Relaxed point defects in SnBr2F2 (C2/c)

Each is one defect in a periodic cell, named by the atoms that it adds and removes. Nearby atoms may have rearranged, and its site needn't be the most stable one. Unless it was free, the lattice is the bulk crystal's, which may come from another functional.

Br in place of one Sn atom (Br21F20Sn9, charge -3), loosely relaxed in r2SCAN+rVV10:
50
Lattice="1.3643 3.9873 9.0612 -9.7193 3.9873 3.9672 -5.57 -7.9746 8.6856" pbc="T T T"
Sn -2.163 -2.893 3.322
Br -4.481 1.432 3.719
Br -8.01 2.65 4.716
Sn -3.429 2.959 5.326
Br -5.532 -1.318 5.972
F -5.376 -4.503 6.424
F -10.087 0.626 6.365
F -5.166 3.509 6.37
F -3.145 -3.417 6.659
Br -2.575 1.388 7.019
Sn -4.963 -2.856 7.87
Br -6.943 1.372 8.118
F -6.812 -3.111 8.398
F -11.542 -0.568 8.534
F -6.48 4.522 8.503
F -4.239 -4.342 8.878
Br -10.828 2.566 8.929
F -4.357 3.459 8.962
Br -3.865 -1.147 9.302
Br -6.492 -6.5 9.429
Br -8.781 5.997 9.548
Sn -6.175 2.902 9.878
Br -8.799 -1.118 10.276
Br -1.77 2.57 10.686
F -7.978 3.31 10.666
F -8.389 -4.308 10.756
F -5.842 4.595 11.032
F -5.87 -3.026 11.092
Br -12.328 -2.675 11.087
Br -5.284 1.441 11.632
Br -5.187 -6.307 11.709
Sn -7.683 -2.784 11.733
Sn -7.748 5.377 11.894
Br -10.068 1.436 12.476
F -9.48 -3.336 12.937
Br -3.267 -2.53 12.912
F -9.545 4.596 12.9
F -7.256 -4.428 13.178
F -2.594 0.533 13.209
F -7.316 3.612 13.192
Br -7.067 -1.249 13.608
Sn -9.039 2.967 14.082
Sn -2.267 -1.08 14.62
Br -11.308 -1.29 14.771
F -10.837 3.439 15.061
F -8.543 -3.468 15.422
Br -7.97 1.567 15.79
Sn -10.269 -2.852 16.344
Br -5.375 -3.684 16.392
Br -9.07 -1.452 17.961

Br in place of one Sn atom (Br21F20Sn9, charge +2, atomic moments summing to 2.3 μB), loosely relaxed in r2SCAN+rVV10:
50
Lattice="1.3643 3.9873 9.0612 -9.7193 3.9873 3.9672 -5.57 -7.9746 8.6856" pbc="T T T"
Br -0.721 0.48 3.018
Br -4.464 1.343 3.846
Br -7.799 2.602 4.664
Sn -3.482 2.946 5.457
Br -5.347 -1.053 6.333
F -10.112 0.675 6.352
F -5.24 3.519 6.379
F -3.175 -3.436 6.586
Br -2.401 1.513 7.149
Sn -4.918 -3.118 7.772
Br -7.338 1.582 8.096
F -6.722 -3.497 8.358
F -11.506 -0.426 8.437
F -6.589 4.682 8.59
F -4.437 3.537 8.844
F -4.076 -4.444 8.881
Br -10.994 2.692 8.939
Br -4.25 -1.087 9.194
Br -6.18 -6.002 9.825
Sn -6.192 2.977 9.756
Br -8.414 -1.137 10.257
Br -8.477 6.698 10.309
Br -1.866 2.602 10.54
F -8.457 -4.525 10.611
F -7.958 3.589 10.73
Br -12.195 -2.64 10.9
F -5.869 -3.49 11.137
F -5.755 4.609 11.083
Br -5.258 1.506 11.484
Sn -7.69 -3.133 11.691
Sn -7.482 5.128 12.053
Sn -0.878 1.143 12.242
Br -10.036 1.494 12.47
Br -3.295 -2.452 12.678
F -9.448 -3.448 12.831
F -9.304 4.628 12.883
Br -7.254 -1.061 13.116
F -7.263 -4.529 13.212
F -2.623 0.605 13.16
F -7.178 3.485 13.307
Sn -9.002 2.922 14.171
Sn -2.205 -1.109 14.424
Br -11.576 -1.38 14.61
F -10.857 3.476 14.96
F -8.634 -3.34 15.33
F -3.974 -0.582 15.362
Br -7.929 1.565 15.898
Sn -10.398 -2.723 16.264
Br -4.834 -3.494 17.009
Br -9.236 -1.361 17.903

Br in place of one Sn atom (Br21F20Sn9, charge -2, atomic moments summing to 0.8 μB), loosely relaxed in r2SCAN+rVV10:
50
Lattice="1.3643 3.9873 9.0612 -9.7193 3.9873 3.9672 -5.57 -7.9746 8.6856" pbc="T T T"
Br -4.579 1.487 3.699
Br -8.214 2.668 4.536
Sn -3.47 2.963 5.32
Br -5.548 -1.312 5.925
F -5.334 -4.462 6.351
F -5.235 3.513 6.351
F -3.11 -3.381 6.582
Br -2.599 1.372 6.977
Sn -4.916 -2.858 7.807
Br -7.081 1.381 7.998
F -6.734 -3.131 8.424
F -11.514 -0.552 8.455
F -6.554 4.519 8.563
F -4.19 -4.369 8.783
Br -10.887 2.591 8.852
F -4.414 3.435 8.914
Br -3.787 -1.185 9.28
Sn -6.19 2.815 9.774
Br -6.48 -6.309 9.878
Br -8.583 6.468 10.134
Br -8.651 -1.11 10.264
Br -1.736 2.512 10.53
F -8 3.386 10.652
F -8.387 -4.293 10.765
Br -12.216 -2.611 11.043
F -5.86 4.504 11.074
F -5.809 -3.126 11.172
Br -5.355 1.366 11.548
Sn -7.625 -2.811 11.763
Sn -7.671 5.071 11.916
Sn -0.805 1.091 12.296
Br -9.928 1.315 12.471
F -9.445 4.455 12.792
F -9.446 -3.31 12.946
Br -3.233 -2.529 12.877
F -2.587 0.533 13.127
F -7.256 -4.491 13.186
F -7.253 3.472 13.22
Br -6.975 -1.321 13.677
Sn -9.019 2.827 14.151
Sn -2.223 -1.062 14.567
Br -11.394 -1.306 14.713
F -10.826 3.388 14.998
F -8.716 4.564 15.341
F -8.614 -3.468 15.433
Br -14.731 -2.61 15.778
Br -7.909 1.527 15.879
Sn -10.359 -2.837 16.31
Br -5.836 -2.803 16.661
Br -9.293 -1.432 17.997

Br in place of one Sn atom (Br21F20Sn9, charge -4, atomic moments summing to 0.8 μB), loosely relaxed in r2SCAN+rVV10:
50
Lattice="1.3643 3.9873 9.0612 -9.7193 3.9873 3.9672 -5.57 -7.9746 8.6856" pbc="T T T"
Sn -2.1 -2.886 3.378
Br -4.496 1.498 3.702
Br -8.012 2.751 4.874
Sn -3.429 3.007 5.31
Sn -3.621 -5.05 5.601
Br -5.517 -1.341 5.955
F -5.165 3.492 6.351
F -5.358 -4.471 6.485
F -10.025 0.606 6.462
F -3.117 -3.407 6.716
Br -2.543 1.394 6.953
Sn -4.92 -2.815 7.899
Br -6.741 1.23 8.087
F -6.754 -2.979 8.495
F -6.501 4.384 8.511
F -11.524 -0.572 8.608
F -4.233 -4.292 8.943
F -4.312 3.383 8.912
Br -10.729 2.541 9.004
Br -6.738 -6.413 9.09
Br -8.918 5.98 9.065
Br -3.737 -1.121 9.29
Sn -6.125 2.774 9.91
Br -8.841 -1.034 10.271
F -7.952 3.099 10.571
F -8.369 -4.196 10.751
Br -1.693 2.621 10.774
F -5.659 4.401 10.991
Br -12.36 -2.662 11.15
F -5.874 -2.828 11.176
Br -5.665 -6.357 11.393
Br -5.21 1.279 11.645
Sn -7.713 -2.677 11.763
Sn -7.728 5.507 11.865
Br -10.054 1.416 12.564
F -9.517 -3.281 12.937
Br -3.277 -2.472 12.928
F -9.538 4.589 13.004
F -7.28 -4.301 13.174
F -2.547 0.563 13.272
F -7.26 3.521 13.296
Br -7.178 -1.155 13.677
Sn -8.982 2.985 14.129
Br -11.428 -1.342 14.854
F -10.801 3.458 15.135
F -8.574 -3.437 15.438
Br -8.069 1.536 15.897
Br -5.263 -3.958 15.952
Sn -10.322 -2.918 16.394
Br -9.183 -1.453 17.999

Sn in place of one F atom (Br20F19Sn11, charge +1), loosely relaxed in r2SCAN+rVV10:
50
Lattice="1.3643 3.9873 9.0612 -9.7193 3.9873 3.9672 -5.57 -7.9746 8.6856" pbc="T T T"
Br -0.081 1.021 2.496
Sn -2.02 -2.709 3.316
Br -4.512 1.422 3.722
Br -7.989 2.625 4.534
Sn -3.43 2.878 5.364
Br -5.556 -1.266 5.918
F -5.268 3.489 6.237
F -9.989 0.63 6.351
F -3.053 -3.394 6.905
Br -2.565 1.472 7.189
Sn -4.956 -2.885 7.634
Br -7.287 1.4 8.026
F -6.847 -3.383 8.232
F -6.72 4.518 8.503
F -11.244 -0.343 8.613
F -4.548 3.414 8.821
F -4.755 -4.597 8.854
Br -10.883 2.756 9.033
Sn -12.967 -1.002 9.531
Br -4.26 -1.595 9.623
Sn -6.707 -5.054 9.674
Sn -6.306 2.816 9.751
F -8.698 -4.495 10.371
Br -8.549 -1.019 10.488
Br -8.673 6.739 10.46
Br -1.665 2.681 10.645
F -8.067 3.51 10.687
F -5.871 4.515 11.006
Br -12.119 -2.569 11.196
Sn -7.595 -3.033 11.505
Br -5.351 1.417 11.508
Sn -7.577 5.046 12.012
Sn -4.573 -4.515 12.43
Br -10.219 1.541 12.531
F -9.197 -3.393 12.81
F -9.386 4.593 12.878
F -7.204 -4.841 13.073
Br -6.052 -1.993 13.34
F -2.389 0.564 13.316
F -7.266 3.411 13.26
Sn -9.082 2.915 14.199
Br -11.711 -1.475 14.593
F -10.811 3.593 15.117
F -8.7 -3.391 15.323
F -3.776 -0.557 15.313
Br -8.065 1.41 15.818
Sn -10.496 -2.911 16.244
Br -12.041 1.361 16.745
Br -6.108 -2.545 16.961
Br -9.628 -1.388 17.912

Sn in place of one F atom (Br20F19Sn11, charge +3), loosely relaxed in r2SCAN+rVV10:
50
Lattice="1.3643 3.9873 9.0612 -9.7193 3.9873 3.9672 -5.57 -7.9746 8.6856" pbc="T T T"
Br -0.327 1.118 2.574
Sn -2.03 -2.574 3.282
Br -4.556 1.442 3.627
Br -8.1 2.896 4.365
Br -1.225 -1.125 5.069
Sn -3.634 2.773 5.432
Br -5.602 -1.326 6.035
F -9.996 0.855 6.289
F -5.411 3.394 6.321
F -3.024 -3.449 6.956
Br -2.572 1.495 7.202
Sn -4.952 -3.056 7.595
Br -7.409 1.374 8.096
F -6.808 -3.822 8.153
F -6.813 4.479 8.48
F -11.148 -0.223 8.571
F -4.738 -4.925 8.801
F -4.628 3.383 8.866
Sn -6.612 -5.573 9.282
Sn -12.818 -0.971 9.462
Br -4.386 -1.985 9.77
Sn -6.412 2.788 9.809
Br -8.54 -1.154 10.343
F -7.561 -4.235 10.566
Br -1.866 2.716 10.675
F -8.131 3.559 10.71
F -5.915 4.555 10.948
Br -12.011 -2.609 11.048
Br -5.456 1.412 11.567
Sn -7.608 5.197 11.908
Sn -7.887 -2.772 12.009
Sn -4.179 -4.304 12.147
Br -10.13 1.613 12.582
F -9.612 -3.393 12.821
F -9.394 4.741 12.819
F -7.464 -4.507 13.143
F -7.224 3.649 13.244
Br -6.015 -1.799 13.282
F -2.348 0.587 13.345
Sn -9.013 3.095 14.168
Br -11.775 -1.553 14.568
F -10.762 3.717 15.095
F -8.865 -3.397 15.249
F -3.681 -0.683 15.264
Br -7.955 1.64 15.82
Sn -10.593 -2.978 16.307
Br -11.834 1.436 16.546
Br -6.422 -2.928 16.753
Br -9.677 -1.344 17.855
Br -14.252 -1.292 18.804

Sn in place of one F atom (Br20F19Sn11, charge +5), loosely relaxed in r2SCAN+rVV10:
50
Lattice="1.3643 3.9873 9.0612 -9.7193 3.9873 3.9672 -5.57 -7.9746 8.6856" pbc="T T T"
Sn -1.907 -2.6 3.296
Br -4.589 1.438 3.593
Br -8.15 2.871 4.358
Sn -3.721 2.636 5.508
Br -5.715 -1.252 5.782
F -5.096 -4.508 6.203
F -9.913 0.679 6.329
F -5.451 3.392 6.397
F -3.047 -3.301 6.913
Br -2.631 1.35 7.242
Sn -4.981 -2.769 7.499
F -6.809 -3.601 8.146
Br -7.314 1.24 8.146
F -11.172 -0.296 8.605
F -6.743 4.416 8.58
F -4.702 -4.701 8.82
Br -10.765 2.847 9.023
F -4.543 3.308 8.952
Sn -6.546 -5.325 9.212
Sn -12.888 -0.856 9.516
Br -4.386 -1.667 9.577
Sn -6.321 2.644 9.863
F -7.769 -4.274 10.496
Br -8.612 -1.064 10.599
Br -1.486 2.862 10.659
F -8.034 3.497 10.756
Br -12.247 -2.652 11.007
F -5.802 4.443 11.041
Br -5.725 -6.369 11.439
Br -5.309 1.321 11.628
Sn -8.061 -2.916 12.02
Sn -7.458 4.979 12.057
Sn -3.946 -4.492 12.464
Br -10.254 1.622 12.579
Br -5.667 -2.333 12.812
F -9.301 4.648 12.828
F -9.751 -3.413 12.94
F -7.602 -4.566 13.184
F -2.311 0.637 13.306
F -7.187 3.431 13.348
Sn -9.057 2.963 14.222
Br -11.94 -1.586 14.685
F -10.771 3.707 15.134
F -8.849 -3.495 15.326
Br -8.115 1.452 15.889
Sn -10.521 -3.073 16.42
Br -11.954 1.478 16.435
Br -6.327 -2.838 16.823
Br -9.754 -1.277 17.85
Br -14.114 -1.19 18.866

Sn in place of one F atom (Br20F19Sn11, charge -1), loosely relaxed in r2SCAN+rVV10:
50
Lattice="1.3643 3.9873 9.0612 -9.7193 3.9873 3.9672 -5.57 -7.9746 8.6856" pbc="T T T"
Sn -2.185 -2.739 3.371
Br -4.078 1.386 3.604
Br -7.626 2.449 4.526
Br -1.431 -1.423 5.275
Sn -3.174 2.898 5.32
Br -5.648 -1.332 5.941
F -5.079 3.361 6.195
F -10.085 0.783 6.415
F -3.126 -3.512 6.81
Br -9.377 4.319 6.867
Br -2.473 1.423 7.168
Sn -4.945 -2.925 7.686
Br -7.154 1.307 8.053
F -6.82 -3.36 8.367
F -11.506 -0.477 8.528
F -6.588 4.442 8.451
F -4.428 3.387 8.797
F -4.619 -4.504 8.877
Br -4.065 -1.386 9.409
Sn -7.013 -5.073 9.716
Sn -6.187 2.789 9.723
F -8.761 -4.179 10.034
Br -8.329 6.654 10.327
Br -9.095 -0.843 10.461
Br -1.745 2.636 10.648
F -7.938 3.45 10.692
Br -12.355 -2.723 11.044
F -5.722 4.435 10.988
Br -5.329 1.351 11.507
Sn -7.394 -2.251 11.702
Sn -5.019 -5.133 11.881
Sn -7.445 5.047 11.974
Br -10.072 1.582 12.631
Br -3.112 -2.478 12.734
F -8.999 -3.457 12.824
F -9.261 4.67 12.898
F -6.835 -4.908 13.299
F -2.594 0.572 13.276
F -7.195 3.432 13.295
Br -7.08 -0.892 13.849
Sn -9.013 3.026 14.274
Br -11.528 -1.588 14.409
F -10.848 3.603 15.086
F -8.559 -3.453 15.362
F -3.958 -0.541 15.381
Sn -10.409 -2.966 16.137
Br -8.021 1.742 16.088
Br -6.003 -2.753 16.97
Br -9.617 -1.354 17.775
Sn -11.882 2.889 18.517

Sn in place of one F atom (Br20F19Sn11, charge +2, atomic moments summing to 0.8 μB), loosely relaxed in r2SCAN+rVV10:
50
Lattice="1.3643 3.9873 9.0612 -9.7193 3.9873 3.9672 -5.57 -7.9746 8.6856" pbc="T T T"
Br -0.256 1.1 2.515
Sn -2.151 -2.715 3.324
Br -4.143 1.563 3.582
Br -7.967 2.575 4.426
Sn -3.335 2.926 5.452
Br -6.06 -1.486 6.027
F -10.127 0.681 6.309
F -5.152 3.54 6.265
F -3.347 -3.393 6.971
Br -2.53 1.417 7.172
Sn -5.31 -3.103 7.685
Br -7.277 1.515 7.928
F -7.138 -3.887 8.219
F -6.578 4.617 8.408
F -11.381 -0.357 8.61
F -4.444 3.478 8.84
F -4.945 -4.759 8.987
Br -10.959 2.725 9.018
Sn -7.442 -5.764 9.357
Br -4.432 -1.754 9.604
Sn -13.095 -0.984 9.567
Sn -6.264 2.841 9.695
Br -8.564 6.398 9.991
Br -8.643 -1.4 10.197
Br -1.801 2.682 10.649
F -8.037 3.405 10.636
F -6.578 -3.726 10.944
F -5.867 4.497 10.952
Sn -4.36 -4.52 11.123
Br -12.17 -2.499 11.247
Br -5.305 1.369 11.38
Sn -7.646 5.061 11.882
Sn -7.683 -2.494 12.136
Br -10.304 1.602 12.44
F -9.462 4.655 12.797
F -9.382 -3.331 12.854
F -7.376 3.441 13.205
F -7.181 -4.248 13.315
F -2.515 0.615 13.378
Br -6.518 -1.093 13.688
Sn -9.204 3.003 14.127
Br -11.065 -1.232 14.551
F -10.948 3.618 15.094
F -8.567 -3.349 15.388
F -3.959 -0.699 15.39
Br -8.333 1.477 15.827
Sn -10.339 -2.851 16.3
Br -5.579 -3.336 16.567
Br -12.5 1.429 16.88
Br -9.3 -1.355 18.007

Sn in place of one Br atom (Br19F20Sn11, charge +1), loosely relaxed in r2SCAN+rVV10:
50
Lattice="1.3643 3.9873 9.0612 -9.7193 3.9873 3.9672 -5.57 -7.9746 8.6856" pbc="T T T"
Sn -1.941 -2.681 3.306
Br -4.444 1.296 3.735
Br -7.942 2.773 4.315
Sn -3.514 2.81 5.418
Br -5.888 -1.419 5.976
F -5.363 3.293 6.326
F -9.897 0.669 6.353
Sn -9.097 4.271 6.593
F -3.105 -3.337 6.663
Br -2.624 1.435 7.232
Sn -4.927 -2.915 7.664
Br -7.271 1.25 8.126
F -11.313 -0.308 8.517
F -6.848 4.314 8.529
F -6.64 -3.574 8.594
F -4.433 -4.599 8.752
F -4.602 3.426 8.899
Br -10.796 2.85 9.005
Br -3.988 -1.409 9.35
Sn -13.136 -0.975 9.352
Sn -6.262 -5.345 9.782
Sn -6.306 2.7 9.846
Br -8.665 6.535 10.122
Br -8.433 -1.362 10.285
Br -0.887 3.061 10.624
F -8.043 -4.572 10.721
F -8.091 3.341 10.728
Br -12.019 -2.47 10.932
F -5.94 4.477 11.013
F -5.792 -3.616 11.183
Br -5.264 1.354 11.572
Sn -7.718 5.086 11.849
Sn -7.571 -2.954 11.935
Br -10.017 1.405 12.583
Br -2.972 -2.355 12.655
F -9.418 -3.52 12.841
F -9.427 4.593 12.859
F -2.382 0.795 13.163
F -7.257 3.582 13.242
F -7.271 -4.667 13.26
Br -6.713 -1.502 13.712
Sn -9.017 2.935 14.196
Br -12.2 -1.859 14.606
F -10.771 3.734 15.009
F -3.861 -0.53 15.323
F -8.873 -3.423 15.356
Br -8.085 1.512 15.938
Sn -10.663 -2.995 16.252
Br -6.153 -2.527 16.992
Br -9.932 -1.239 17.775

Sn in place of one Br atom (Br19F20Sn11, charge +3), loosely relaxed in r2SCAN+rVV10:
50
Lattice="1.3643 3.9873 9.0612 -9.7193 3.9873 3.9672 -5.57 -7.9746 8.6856" pbc="T T T"
Br -4.398 1.498 3.457
Br -7.879 2.657 4.094
Br -1.2 -1.054 4.663
Sn -3.539 2.796 5.331
Br -5.7 -1.2 5.692
F -5.363 3.253 6.307
F -5.135 -4.407 6.38
F -2.987 -3.258 6.607
Sn -8.517 3.443 6.826
Br -2.617 1.301 7.018
Sn -4.757 -2.619 7.417
Br -7.262 1.161 8.034
F -6.682 -3.252 8.286
F -11.364 -0.258 8.441
F -6.84 4.156 8.486
F -4.518 -4.304 8.926
F -4.596 3.306 8.862
Br -3.997 -1.265 9.294
Sn -13.083 -1.021 9.378
Br -6.773 -6.906 9.605
Sn -6.331 -4.564 9.741
Sn -6.242 2.588 9.878
Br -8.71 6.419 10.044
Br -8.358 -1.118 10.434
Br -1.945 2.497 10.419
F -8.091 -4.132 10.63
F -8.086 3.189 10.631
F -5.946 4.359 10.954
Br -11.956 -2.367 11.063
F -5.821 -3.381 11.264
Br -5.368 1.159 11.589
Sn -7.773 4.96 11.759
Sn -7.696 -2.648 12.198
Sn -0.852 1.214 12.176
Br -10.008 1.215 12.654
Br -2.984 -2.532 12.822
F -9.49 4.448 12.753
F -9.496 -3.36 12.917
F -7.323 -4.492 13.167
F -2.532 0.626 13.188
F -7.282 3.51 13.172
Br -6.678 -1.397 14.034
Sn -9.029 2.874 14.152
Br -12.179 -1.915 14.681
F -10.822 3.476 15.007
F -8.738 4.821 15.228
F -8.824 -3.527 15.369
Br -7.906 1.786 16.007
Sn -10.594 -3.035 16.259
Br -9.791 -1.349 17.799

Sn in place of one Br atom (Br19F20Sn11, charge -1), loosely relaxed in r2SCAN+rVV10:
50
Lattice="1.3643 3.9873 9.0612 -9.7193 3.9873 3.9672 -5.57 -7.9746 8.6856" pbc="T T T"
Sn -1.947 -2.764 3.159
Br -4.785 1.456 3.666
Sn -3.621 2.85 5.31
Br -8.565 3.465 5.304
Br -5.886 -1.448 5.973
F -9.902 0.568 6.325
F -5.384 3.438 6.262
F -3.072 -3.376 6.637
Br -2.674 1.32 6.982
Sn -8.976 5.057 7.429
Sn -4.889 -2.938 7.645
Br -7.088 1.253 8.149
F -11.325 -0.367 8.478
F -6.739 4.362 8.494
F -6.608 -3.561 8.552
F -4.38 -4.589 8.736
F -4.518 3.306 8.765
Br -10.675 2.714 8.88
Br -3.862 -1.416 9.272
Sn -6.252 -5.382 9.778
Sn -6.191 2.678 9.928
Br -8.576 -1.319 10.19
F -8.135 -4.473 10.625
Br -1.452 2.826 10.581
F -7.903 3.407 10.712
Br -12.175 -2.581 10.932
F -5.56 4.306 10.907
F -5.861 -3.385 11.18
Br -5.193 1.146 11.553
Sn -7.676 -2.885 11.846
Sn -7.406 5.33 12.017
Br -9.998 1.309 12.454
Br -3.054 -2.356 12.638
F -9.512 -3.436 12.787
F -9.344 4.487 12.84
F -7.394 -4.65 13.118
F -2.366 0.733 13.156
F -7.141 3.316 13.359
Br -6.928 -1.443 13.686
Sn -8.962 2.877 14.05
Br -11.92 -1.518 14.803
F -10.753 3.579 14.963
F -8.799 -3.477 15.307
F -3.851 -0.528 15.291
Br -8.269 1.377 15.881
Sn -10.532 -2.99 16.304
Br -6.038 -2.597 16.907
Br -9.582 -1.405 17.87
Sn -11.769 2.986 18.375
Br -14.233 -1.27 18.629

Sn in place of one Br atom (Br19F20Sn11, charge +2, atomic moments summing to 0.7 μB), loosely relaxed in r2SCAN+rVV10:
50
Lattice="1.3643 3.9873 9.0612 -9.7193 3.9873 3.9672 -5.57 -7.9746 8.6856" pbc="T T T"
Sn -2.067 -2.749 3.288
Br -4.507 1.379 3.623
Br -7.975 2.791 4.25
Sn -3.556 2.784 5.371
Br -5.751 -1.269 5.894
F -5.245 -4.426 6.281
F -5.381 3.296 6.333
F -9.943 0.76 6.361
F -3.074 -3.339 6.641
Sn -8.743 3.516 7.028
Br -2.661 1.378 7.151
Sn -4.853 -2.783 7.598
Br -7.311 1.292 8.082
F -6.638 -3.399 8.491
F -11.389 -0.371 8.489
F -6.871 4.251 8.489
F -4.448 -4.457 8.789
F -4.606 3.427 8.882
Br -10.722 2.681 9.038
Br -3.928 -1.341 9.34
Sn -6.291 -5.074 9.724
Sn -6.236 2.722 9.898
Br -8.707 6.456 10.065
Br -8.494 -1.254 10.356
F -8.102 -4.42 10.64
Br -1.129 2.985 10.677
F -8.064 3.302 10.701
Br -12.079 -2.485 10.988
F -5.941 4.49 10.991
F -5.852 -3.509 11.159
Br -5.312 1.267 11.582
Sn -7.749 5.083 11.838
Sn -7.655 -2.879 11.987
Br -3.025 -2.424 12.703
Br -9.974 1.335 12.654
F -9.476 -3.477 12.864
F -9.438 4.559 12.861
F -7.328 -4.648 13.185
F -2.473 0.73 13.174
F -7.245 3.6 13.227
Br -6.718 -1.495 13.78
Sn -8.984 2.923 14.203
Br -12.147 -1.826 14.624
F -10.768 3.654 15.005
F -8.838 -3.48 15.346
Br -7.928 1.645 15.977
Sn -10.609 -2.955 16.208
Br -5.895 -2.585 17
Br -9.823 -1.28 17.78
Sn -11.825 2.958 18.442

Sn in place of one Br atom (Br19F20Sn11, charge -2, atomic moments summing to 0.8 μB), loosely relaxed in r2SCAN+rVV10:
50
Lattice="1.3643 3.9873 9.0612 -9.7193 3.9873 3.9672 -5.57 -7.9746 8.6856" pbc="T T T"
Br -4.641 1.38 3.651
Sn -3.559 2.794 5.342
Br -8.639 3.478 5.32
Br -5.923 -1.411 5.932
F -5.31 3.398 6.185
F -9.901 0.524 6.333
F -3.121 -3.308 6.621
Br -2.634 1.18 6.968
Sn -11.663 1.214 7.116
Sn -8.85 5.168 7.441
Sn -4.954 -2.893 7.619
Br -7.125 1.244 8.13
F -6.654 -3.533 8.523
F -11.335 -0.375 8.488
F -6.738 4.358 8.483
F -4.434 -4.565 8.638
F -4.493 3.297 8.778
Br -10.698 2.676 8.868
Br -3.938 -1.398 9.279
Sn -6.242 -5.398 9.76
Sn -6.18 2.742 9.842
Br -8.578 -1.328 10.211
Br -1.485 2.759 10.539
F -8.119 -4.483 10.602
F -7.881 3.414 10.725
F -5.551 4.325 10.915
Br -12.179 -2.474 11.015
F -5.853 -3.374 11.162
Br -5.239 1.182 11.51
Sn -7.672 -2.926 11.851
Sn -7.343 5.303 12.054
Br -10.051 1.295 12.448
Br -3.003 -2.382 12.692
F -9.473 -3.474 12.784
F -9.33 4.458 12.856
F -7.345 -4.704 13.075
F -2.375 0.727 13.133
F -7.144 3.244 13.384
Br -6.908 -1.454 13.664
Sn -8.976 2.845 14.05
Br -12.348 -1.377 14.892
F -10.758 3.554 14.971
F -3.894 -0.472 15.234
F -8.577 -3.655 15.284
Br -8.343 1.316 15.875
Sn -10.395 -2.861 16.271
Br -6.049 -2.578 16.894
Br -9.593 -1.253 18.116
Sn -11.782 3.018 18.396
Br -14.165 -1.242 18.731
